Relaxed structures from a DFT study of W at the Σ5 (310)[001] symmetric tilt grain boundary in bcc Mo

They can include metastable forms and reference structures, such as a clean host or a free molecule. Learned potentials proposed many of the starting structures, and made any amorphous part.

A bicrystal and its third vector (Mo129W), relaxed in r2SCAN:
130
Lattice="7.8769 4.9818 0.0006 -7.8769 4.9818 -0.0009 0.0025 -0.0009 26.3998" pbc="T T T"
Mo -4.725 4.443 0
Mo -1.575 4.442 0
Mo 1.576 4.442 0.001
Mo 4.726 4.443 0.001
Mo 0 9.425 0.001
Mo -1.993 1.498 1.194
Mo 1.158 1.497 1.194
Mo -3.569 6.479 1.194
Mo -0.418 6.479 1.194
Mo 2.733 6.479 1.194
Mo -3.471 3.494 2.113
Mo -0.32 3.495 2.113
Mo 2.831 3.495 2.113
Mo -1.895 8.476 2.113
Mo 1.255 8.476 2.113
Mo -0.333 0.484 3.113
Mo -5.059 5.466 3.113
Mo -1.908 5.466 3.114
Mo 1.243 5.466 3.114
Mo 4.394 5.466 3.114
Mo -1.899 2.494 4.116
Mo 1.252 2.494 4.117
Mo -3.474 7.476 4.117
Mo -0.324 7.476 4.117
Mo 2.827 7.476 4.117
Mo -6.627 4.479 5.101
Mo -3.476 4.48 5.101
Mo -0.326 4.479 5.101
Mo 2.825 4.48 5.101
Mo 5.976 4.479 5.103
Mo -0.326 1.489 6.094
Mo -5.051 6.47 6.095
Mo -1.901 6.47 6.096
Mo 1.25 6.47 6.097
Mo 4.4 6.47 6.095
Mo -5.051 3.487 7.102
Mo -1.901 3.488 7.104
Mo 1.25 3.488 7.104
Mo 4.4 3.488 7.104
Mo -0.326 8.47 7.105
Mo -6.626 5.48 8.097
Mo -3.477 5.478 8.098
Mo -0.325 5.477 8.098
Mo 2.826 5.478 8.098
Mo 5.975 5.48 8.098
Mo -3.475 2.483 9.083
Mo -0.324 2.481 9.084
Mo 2.827 2.483 9.084
Mo -1.9 7.463 9.082
Mo 1.252 7.464 9.083
Mo -5.061 4.491 10.087
Mo -1.908 4.492 10.086
Mo 1.244 4.492 10.086
Mo 4.395 4.491 10.087
W -0.333 9.473 10.086
Mo -1.896 1.484 11.089
Mo 1.256 1.482 11.089
Mo -3.471 6.463 11.088
Mo -0.32 6.465 11.087
Mo 2.832 6.462 11.087
Mo -3.568 3.481 12.007
Mo -0.416 3.482 12.007
Mo 2.735 3.48 12.008
Mo -1.992 8.459 12.008
Mo 1.163 8.455 12.014
Mo -0.001 0.531 13.198
Mo -4.723 5.513 13.201
Mo -1.571 5.515 13.201
Mo 1.579 5.515 13.202
Mo 4.727 5.516 13.202
Mo -2.727 3.477 14.393
Mo 0.424 3.477 14.393
Mo 3.574 3.477 14.394
Mo -1.152 8.459 14.396
Mo 2 8.46 14.4
Mo -1.251 1.48 15.313
Mo 1.9 1.48 15.314
Mo -2.826 6.462 15.315
Mo 0.325 6.462 15.315
Mo 3.476 6.462 15.316
Mo -4.388 4.49 16.315
Mo -1.238 4.49 16.314
Mo 1.913 4.49 16.315
Mo 5.064 4.49 16.316
Mo 0.337 9.472 16.315
Mo -2.822 2.481 17.318
Mo 0.329 2.481 17.317
Mo 3.479 2.481 17.318
Mo -1.247 7.462 17.318
Mo 1.904 7.462 17.32
Mo -5.971 5.478 18.302
Mo -2.82 5.477 18.303
Mo 0.331 5.477 18.303
Mo 3.481 5.477 18.303
Mo 6.632 5.477 18.303
Mo -4.395 3.486 19.297
Mo -1.245 3.486 19.297
Mo 1.906 3.486 19.297
Mo 5.057 3.486 19.298
Mo 0.331 8.468 19.297
Mo 0.331 1.487 20.305
Mo -4.395 6.468 20.304
Mo -1.245 6.468 20.305
Mo 1.906 6.468 20.306
Mo 5.057 6.468 20.305
Mo -5.971 4.477 21.299
Mo -2.82 4.477 21.299
Mo 0.331 4.477 21.299
Mo 3.481 4.477 21.299
Mo 6.632 4.477 21.3
Mo -1.247 2.492 22.284
Mo 1.904 2.492 22.284
Mo -2.822 7.474 22.284
Mo 0.329 7.474 22.284
Mo 3.48 7.474 22.284
Mo 0.338 0.483 23.287
Mo -4.388 5.465 23.287
Mo -1.237 5.465 23.287
Mo 1.913 5.465 23.287
Mo 5.064 5.465 23.287
Mo -2.825 3.493 24.287
Mo 0.325 3.493 24.287
Mo 3.476 3.493 24.288
Mo -1.25 8.475 24.288
Mo 1.901 8.475 24.288
Mo -1.152 1.496 25.207
Mo 1.999 1.496 25.207
Mo -2.727 6.478 25.207
Mo 0.423 6.478 25.207
Mo 3.574 6.478 25.207

A bicrystal and its third vector (Mo51W), relaxed in r2SCAN:
52
Lattice="6.3016 0 0.0014 -1.5754 4.9818 -0.0002 0.0059 0.0009 26.4025" pbc="T T T"
Mo 1.576 4.444 0
Mo 4.726 4.444 0
Mo 1.157 1.5 1.193
Mo 4.309 1.5 1.194
Mo -0.319 3.497 2.112
Mo 2.831 3.497 2.112
Mo 2.818 0.488 3.113
Mo 5.969 0.487 3.113
Mo 1.251 2.497 4.116
Mo 4.403 2.497 4.116
Mo -0.325 4.483 5.1
Mo 2.825 4.483 5.101
Mo -0.326 1.492 6.092
Mo 2.825 1.492 6.095
Mo 1.249 3.491 7.105
Mo 4.4 3.491 7.102
Mo 1.249 0.5 8.097
Mo 4.402 0.498 8.097
Mo -0.325 2.486 9.08
Mo 2.828 2.484 9.084
W 1.243 4.495 10.086
Mo 4.393 4.494 10.088
Mo 1.255 1.488 11.089
Mo 4.408 1.485 11.089
Mo -0.415 3.487 12.009
Mo 2.739 3.48 12.016
Mo 0.006 0.539 13.203
Mo 3.155 0.536 13.2
Mo 0.429 3.483 14.396
Mo 3.581 3.484 14.401
Mo 1.905 1.486 15.316
Mo 5.056 1.486 15.317
Mo -1.232 4.496 16.317
Mo 1.919 4.496 16.317
Mo 0.335 2.486 17.32
Mo 3.485 2.486 17.321
Mo 1.912 0.501 18.306
Mo 5.063 0.501 18.306
Mo 1.912 3.492 19.3
Mo 5.063 3.492 19.3
Mo 0.337 1.492 20.307
Mo 3.488 1.492 20.308
Mo 0.337 4.483 21.301
Mo 3.487 4.483 21.302
Mo 1.91 2.498 22.287
Mo 5.061 2.498 22.286
Mo 0.344 0.488 23.29
Mo 3.495 0.489 23.29
Mo 0.331 3.498 24.289
Mo 3.482 3.498 24.291
Mo 2.004 1.501 25.209
Mo 5.155 1.502 25.209

A bicrystal and its third vector (Mo25W), relaxed in r2SCAN:
26
Lattice="3.1508 0 0.0017 1.5754 4.9818 0.0005 0.0139 -0.0017 26.4126" pbc="T T T"
Mo 1.573 4.44 -0.001
Mo 1.148 1.499 1.191
Mo 2.831 3.499 2.115
Mo 2.813 0.488 3.111
Mo 1.249 2.498 4.115
Mo 2.823 4.485 5.102
Mo 2.823 1.493 6.094
Mo 1.247 3.49 7.104
Mo 1.248 0.497 8.098
Mo 2.824 2.484 9.086
W 4.389 4.494 10.095
Mo 1.257 1.487 11.093
Mo 2.735 3.486 12.025
Mo 3.159 0.539 13.209
Mo 3.601 3.48 14.406
Mo 1.914 1.479 15.33
Mo 1.935 4.489 16.324
Mo 3.499 2.48 17.331
Mo 1.925 0.494 18.316
Mo 1.926 3.486 19.31
Mo 3.501 1.487 20.318
Mo 3.501 4.479 21.313
Mo 1.924 2.493 22.298
Mo 0.36 0.484 23.302
Mo 3.492 3.494 24.299
Mo 2.024 1.494 25.221
